Computed properties of Bi8TeSe3S2 (Pm)

This crystal was built from Bi4Se2S (R-3m; itself a constructed crystal) by replacing 25% of the Se by Te in an ordered pattern.

VASP relaxed the cell in r2SCAN+D3(BJ), with PBE PAW potentials (S, Se, Te, Bi_d), a 450 eV cutoff, Gaussian smearing of 0.1 eV.

Computing times, on virtual CPUs of a shared Intel Xeon server
Method | k-points | One run
r2SCAN+D3(BJ) (VASP) | 8×5×3 | 3.6 min on 16 CPUs
One run is the wall time to compute the 14-atom cell from scratch, at fixed geometry with those k-points, plus any analysis of its bands, orbitals and charges, which differs between methods.

The formation energy's elemental references include the S8 molecule.

Monoclinic, Pm (No. 6), with a = 7.362 Å, b = 4.257 Å, c = 13.918 Å, β = 100.3°
S 1a (0.997, 0, 0.0034), 1b (0.505, 1/2, 0.0070)
Te 1b (0.084, 1/2, 0.7506)
Se 1a (0.586, 0, 0.7674), 1b (0.917, 1/2, 0.2413), 1a (0.411, 0, 0.2394)
Bi 1a (0.846, 0, 0.5537), 1b (0.361, 1/2, 0.5587), 1a (0.148, 0, 0.4343), 1b (0.641, 1/2, 0.4259), 1a (0.712, 0, 0.1306), 1b (0.209, 1/2, 0.1293), 1a (0.298, 0, 0.8788), 1b (0.786, 1/2, 0.8795)

Formation energy (eV/atom): r2SCAN+D3(BJ) gives −0.297
Volume per atom (Å³): r2SCAN+D3(BJ) gives 30.65

It has no band gap in r2SCAN+D3(BJ). The tight-binding model GFN1-xTB disagrees on the volume per atom, giving 27.17 Å³.